Relaxed structures: Cr on InAlP2(110)

The contact is strained to fit the semiconductor's face, in one or more orientations, and the learned potential PET-MAD chose the terminations. DFT then relaxed each cell, with the semiconductor's middle held.

A periodic cell with two interfaces (Al12Cr54In13P26), relaxed in r2SCAN:
105
Lattice="4.0118 5.692 0 -4.0118 5.692 0 2.0201 -2.1712 38.4529" pbc="T T T"
In -2.006 2.846 0
In 2.006 2.846 0
P 0 4.398 0
P 0 10.09 0
Al 0 5.692 2.006
Al 4.012 5.692 2.006
P -2.006 6.986 2.006
P 2.006 6.986 2.006
In 2.006 2.846 4.012
P 0 4.398 4.012
In 2.006 8.538 4.012
P 0 10.09 4.012
Al 0 5.692 6.018
Al 4.012 5.692 6.018
P -2.006 6.986 6.018
P 2.006 6.986 6.018
P -0.002 4.372 8.02
P -0.002 10.077 7.977
In 2.018 2.81 8.059
In 1.991 8.503 8.058
Al -0.005 5.505 10.067
Al 4.009 5.466 10.057
P 1.999 1.491 10.258
P 2.003 7.179 10.255
Cr -0.007 1.501 11.933
Cr -0.004 7.192 11.912
Cr -2.014 5.608 12.002
Cr 2.006 5.611 12.005
Cr 2.029 2.857 12.119
Cr 1.97 8.553 12.113
P -0.005 4.212 12.152
Cr 4.009 4.247 12.177
Cr 2.018 1.424 13.977
Cr -0.009 2.794 14.038
Cr -1.965 4.271 14.026
Cr 1.954 4.272 14.023
Cr -0.006 5.725 14.001
Cr 4.008 5.691 13.973
Cr 1.984 7.113 13.976
Cr -0.003 8.515 14.036
Cr -0.003 1.417 15.988
Cr 2.002 2.836 16.009
Cr -0.003 4.258 16.036
Cr 4.005 4.267 15.996
Cr -2.019 5.683 16.008
Cr 2.009 5.687 16.007
Cr -0.008 7.105 15.993
Cr 1.998 8.529 16.015
Cr 2.002 1.413 17.998
Cr -0.011 2.837 18.004
Cr -2.015 4.265 18.002
Cr 2.004 4.265 18.011
Cr -0.006 5.686 18.012
Cr 4.005 5.686 18.018
Cr 2 7.108 17.991
Cr -0.002 8.532 18.006
Cr -0.013 1.412 20.003
Cr 1.998 2.841 19.985
Cr -0.018 4.267 19.999
Cr 4.019 4.266 19.992
Cr -2.011 5.686 20.009
Cr 1.998 5.689 20.007
Cr 0.001 7.108 20.003
Cr 2.001 8.533 20.035
Cr 2.003 4.312 21.93
Cr 2 1.371 21.995
Cr 0.02 2.833 22.008
Cr 3.978 2.831 22.005
Cr -2.012 4.27 21.998
Cr -0.023 5.684 22.018
Cr 4.021 5.688 22.018
Cr 2 7.1 22.018
P 2 2.911 23.775
Cr -0.012 4.21 23.946
Cr 4.012 4.212 23.947
Cr 1.996 8.513 23.917
Cr 0.018 1.468 24.038
Cr 1.998 5.591 23.991
Cr -0.029 7.161 24.036
Cr 1.998 0.082 24.076
P -0.71 2.894 25.818
P 0.692 8.582 25.815
In 0.416 5.586 26.198
In 3.588 5.584 26.198
In 2 1.752 26.399
Al -1.991 3.458 28.142
P 0.01 4.765 28.518
P 4.028 4.763 28.514
Al 2.018 3.433 28.56
P 2.019 7.965 30.329
In -0.025 0.695 30.444
In 0.05 6.39 30.447
P 2.017 2.165 30.537
Al -1.992 3.521 32.435
Al 2.02 3.521 32.435
P 0.014 4.815 32.435
P 4.026 4.815 32.435
In 0.014 0.675 34.441
P 2.02 2.227 34.441
In 0.014 6.367 34.441
P 2.02 7.919 34.441
Al -1.992 3.521 36.447
Al 2.02 3.521 36.447
P 0.014 4.815 36.447
P 4.026 4.815 36.447

A periodic cell with two interfaces (Al24Cr84In21P48), relaxed in r2SCAN:
177
Lattice="4.0118 5.692 0 -8.0236 5.692 0 3.3409 -2.3654 44.3415" pbc="T T T"
In -2.006 2.846 0
In 2.006 2.846 0
P -4.012 4.398 0
P 0 4.398 0
In -2.006 8.538 0
P -4.012 10.09 0
Al 0 0 2.006
Al -4.012 5.692 2.006
Al 0 5.692 2.006
P -6.018 6.986 2.006
P -2.006 6.986 2.006
P 2.006 6.986 2.006
In -2.006 2.846 4.012
In 2.006 2.846 4.012
P -4.012 4.398 4.012
P 0 4.398 4.012
In -2.006 8.538 4.012
P -4.012 10.09 4.012
Al 0 0 6.018
Al -4.012 5.692 6.018
Al 0 5.692 6.018
P -6.018 6.986 6.018
P -2.006 6.986 6.018
P 2.006 6.986 6.018
In -1.973 2.843 8.05
In 2.002 2.812 8.049
P -4.009 4.364 8.007
P 0.031 4.397 7.988
P -4.025 10.067 8.016
In -2.018 8.518 8.055
Al 0.066 5.756 9.925
P 1.984 1.227 10.044
Al -4.033 5.643 10.005
Al 4.006 5.621 10.039
P -2.007 6.922 10.043
P 2.065 7.027 10.107
P 0.07 4.462 11.845
P 3.999 4.176 11.961
P -4.1 4.356 12
In 1.914 2.723 12.093
In -1.985 2.947 12.106
In -1.997 8.314 12.174
Al 0.019 5.285 14.049
Al -4.387 5.373 14.111
P 1.651 1.213 14.241
Al 4.261 4.891 14.163
P -2.224 6.791 14.369
P -0.864 2.909 14.527
P 0.705 7.6 14.498
Cr -0.014 1.095 16.049
Cr 2.647 2.029 16.145
Cr 0.67 3.486 16.143
Cr -1.43 4.803 16.102
Cr -6.028 5.224 16.096
Cr 1.331 5.795 16.138
Cr -2.734 8.623 16.08
Cr -4.109 3.808 16.173
Cr -0.773 7.182 16.19
Cr -2.087 2.441 16.303
Cr 3.269 4.342 16.305
Cr -3.401 6.217 16.268
Cr 1.307 1.514 18.092
Cr 4.64 4.841 18.108
Cr -0.053 5.3 18.124
Cr -4.746 5.765 18.132
Cr -1.386 9.081 18.114
Cr -0.683 2.944 18.16
Cr 1.983 3.887 18.156
Cr -2.72 4.336 18.152
Cr 2.632 6.268 18.166
Cr -2.076 6.709 18.164
Cr 0.612 7.646 18.213
Cr -4.028 8.144 18.169
Cr 1.96 -0.39 20.128
Cr -0.04 1.027 20.13
Cr 2.632 1.974 20.142
Cr 0.625 3.394 20.134
Cr 3.303 4.347 20.15
Cr -1.379 4.821 20.138
Cr -3.385 6.239 20.147
Cr -0.713 7.191 20.144
Cr -2.724 8.622 20.133
Cr -2.055 2.453 20.153
Cr -4.062 3.88 20.152
Cr 1.301 5.759 20.153
Cr 1.301 1.5 22.136
Cr 3.974 2.447 22.137
Cr -0.704 2.923 22.139
Cr 1.973 3.872 22.147
Cr -2.722 4.348 22.14
Cr 4.646 4.824 22.146
Cr -0.041 5.294 22.141
Cr -4.729 5.769 22.148
Cr 2.644 6.248 22.136
Cr -2.053 6.717 22.143
Cr 0.626 7.663 22.144
Cr -1.385 9.091 22.141
Cr 1.966 -0.398 24.15
Cr 2.636 1.976 24.134
Cr -2.051 2.45 24.14
Cr 0.631 3.388 24.137
Cr -4.053 3.871 24.132
Cr 3.306 4.346 24.14
Cr -1.38 4.812 24.139
Cr 1.291 5.767 24.131
Cr -0.717 7.2 24.145
Cr -0.041 1.024 24.151
Cr -3.386 6.245 24.151
Cr -2.717 8.623 24.157
Cr 1.317 1.517 26.117
Cr 3.999 2.477 26.149
Cr 1.966 3.878 26.123
Cr -2.744 4.327 26.128
Cr -0.061 5.267 26.077
Cr -4.708 5.778 26.119
Cr 2.635 6.248 26.102
Cr 0.615 7.654 26.126
Cr -0.727 2.933 26.159
Cr 4.647 4.83 26.209
Cr -2.043 6.696 26.16
Cr -1.396 9.089 26.168
Cr 2.667 2.004 27.988
Cr -4.082 3.861 28.035
Cr 1.274 5.748 27.985
Cr -0.064 1.086 28.068
Cr -1.44 4.793 28.127
Cr -0.744 7.121 28.122
Cr 1.945 -0.36 28.189
Cr -2.093 2.425 28.197
Cr 0.616 3.441 28.158
Cr 3.369 4.405 28.25
Cr -3.379 6.239 28.165
Cr -2.66 8.535 28.185
P 1.364 1.726 29.75
P 0.013 5.335 29.804
P 2.487 6.22 29.765
P -2.957 4.558 29.933
P 4.986 4.379 30.09
Al 3.798 2.286 30.16
Al -1.003 8.652 30.198
Al -0.744 3.015 30.294
In 1.249 0.472 32.212
In -2.611 5.919 32.244
In 1.356 6.254 32.234
P -0.738 7.685 32.338
P 3.426 1.805 32.428
P -0.673 2.139 32.51
P 1.4 4.639 34.229
Al 3.383 3.279 34.3
P 5.342 4.605 34.256
Al -0.701 8.985 34.329
Al -0.616 3.387 34.446
P -2.675 4.549 34.357
In 1.348 0.447 36.284
P 3.332 2.03 36.324
In -2.692 6.175 36.308
In 1.368 6.163 36.281
P -0.664 7.697 36.328
P -0.634 2.016 36.366
Al -4.683 3.327 38.324
Al -0.671 3.327 38.324
Al 3.341 3.327 38.324
P -2.677 4.621 38.324
P 1.335 4.621 38.324
P 5.347 4.621 38.324
In 1.335 0.481 40.33
P -0.671 2.033 40.33
P 3.341 2.033 40.33
In -2.677 6.173 40.33
In 1.335 6.173 40.33
P -0.671 7.725 40.33
Al -4.683 3.327 42.336
Al -0.671 3.327 42.336
Al 3.341 3.327 42.336
P -2.677 4.621 42.336
P 1.335 4.621 42.336
P 5.347 4.621 42.336
